Relaxed structures from a DFT study of NH2 adsorbed on Rh(111)

They can include metastable forms and reference structures, such as a clean host or a free molecule. Learned potentials proposed many of the starting structures, and made any amorphous part.

A slab (H2NRh64), relaxed in rev-vdW-DF2 with the first 32 atoms held:
67
Lattice="10.7803 0 0 -5.3901 9.336 0 0 0 22.5" pbc="T T F"
Rh 0 1.556 6
Rh 2.695 1.556 6
Rh 5.39 1.556 6
Rh 8.085 1.556 6
Rh -1.347 3.89 6
Rh 1.347 3.89 6
Rh 4.043 3.89 6
Rh 6.738 3.89 6
Rh -2.695 6.224 6
Rh 0 6.224 6
Rh 2.695 6.224 6
Rh 5.39 6.224 6
Rh -4.043 8.558 6
Rh -1.348 8.558 6
Rh 1.348 8.558 6
Rh 4.043 8.558 6
Rh 1.347 0.778 8.2
Rh 4.043 0.778 8.2
Rh 6.738 0.778 8.2
Rh 9.433 0.778 8.2
Rh 0 3.112 8.2
Rh 2.695 3.112 8.2
Rh 5.39 3.112 8.2
Rh 8.085 3.112 8.2
Rh -1.347 5.446 8.2
Rh 1.347 5.446 8.2
Rh 4.043 5.446 8.2
Rh 6.738 5.446 8.2
Rh -2.695 7.78 8.2
Rh 0 7.78 8.2
Rh 2.695 7.78 8.2
Rh 5.39 7.78 8.2
Rh -0.002 0.002 10.367
Rh 2.692 0.01 10.374
Rh 5.384 0.011 10.37
Rh 8.076 0.003 10.367
Rh 1.358 2.328 10.392
Rh 4.037 2.332 10.369
Rh 6.718 2.326 10.391
Rh 9.428 2.33 10.375
Rh -0.003 4.659 10.362
Rh 2.69 4.669 10.358
Rh 5.387 4.668 10.36
Rh 8.08 4.66 10.362
Rh -1.353 7.005 10.355
Rh 1.34 7.006 10.366
Rh 4.037 7.007 10.364
Rh 6.733 7.006 10.364
Rh 0.006 1.554 12.537
Rh 8.064 1.556 12.537
Rh -1.354 3.888 12.534
Rh 1.333 3.906 12.532
Rh 6.736 3.901 12.529
Rh 4.031 3.96 12.507
Rh -2.703 6.216 12.527
Rh -0.009 6.217 12.527
Rh 2.683 6.238 12.527
Rh 5.389 6.237 12.531
Rh -1.352 8.501 12.498
Rh -4.058 8.552 12.534
Rh 1.346 8.551 12.537
Rh 4.034 8.567 12.533
Rh 2.698 1.571 12.642
Rh 5.372 1.571 12.639
N 4.034 1.527 14.209
H 4.032 0.689 14.799
H 4.037 2.357 14.811

A slab (H2NRh64), relaxed in rev-vdW-DF2 with the first 32 atoms held:
67
Lattice="10.7803 0 0 -5.3901 9.336 0 0 0 22.5" pbc="T T F"
Rh 0 1.556 6
Rh 2.695 1.556 6
Rh 5.39 1.556 6
Rh 8.085 1.556 6
Rh -1.347 3.89 6
Rh 1.347 3.89 6
Rh 4.043 3.89 6
Rh 6.738 3.89 6
Rh -2.695 6.224 6
Rh 0 6.224 6
Rh 2.695 6.224 6
Rh 5.39 6.224 6
Rh -4.043 8.558 6
Rh -1.348 8.558 6
Rh 1.348 8.558 6
Rh 4.043 8.558 6
Rh 1.347 0.778 8.2
Rh 4.043 0.778 8.2
Rh 6.738 0.778 8.2
Rh 9.433 0.778 8.2
Rh 0 3.112 8.2
Rh 2.695 3.112 8.2
Rh 5.39 3.112 8.2
Rh 8.085 3.112 8.2
Rh -1.347 5.446 8.2
Rh 1.347 5.446 8.2
Rh 4.043 5.446 8.2
Rh 6.738 5.446 8.2
Rh -2.695 7.78 8.2
Rh 0 7.78 8.2
Rh 2.695 7.78 8.2
Rh 5.39 7.78 8.2
Rh 2.692 0.004 10.365
Rh 5.393 0.001 10.372
Rh 8.077 0.005 10.368
Rh 10.775 0.006 10.36
Rh 1.333 2.342 10.362
Rh 4.04 2.336 10.354
Rh 6.739 2.331 10.372
Rh 9.412 2.328 10.396
Rh -0.012 4.675 10.371
Rh 2.68 4.677 10.362
Rh 5.385 4.669 10.365
Rh 8.078 4.667 10.368
Rh -1.35 7.009 10.368
Rh 1.343 7.023 10.396
Rh 4.034 7.004 10.36
Rh 6.734 7.004 10.363
Rh 0.004 1.559 12.532
Rh 2.675 1.567 12.527
Rh 5.323 1.595 12.501
Rh -1.367 3.885 12.536
Rh 1.335 3.898 12.531
Rh 4.023 3.902 12.527
Rh 6.723 3.905 12.536
Rh -2.697 6.225 12.53
Rh -0.005 6.243 12.536
Rh 2.694 6.22 12.532
Rh 5.388 6.218 12.528
Rh 4.096 8.527 12.508
Rh -4.039 8.563 12.528
Rh -1.368 8.563 12.536
Rh 8.081 1.54 12.632
Rh 1.359 8.57 12.633
N 7.364 0.417 14.208
H 8.08 0.004 14.813
H 6.635 0.838 14.793
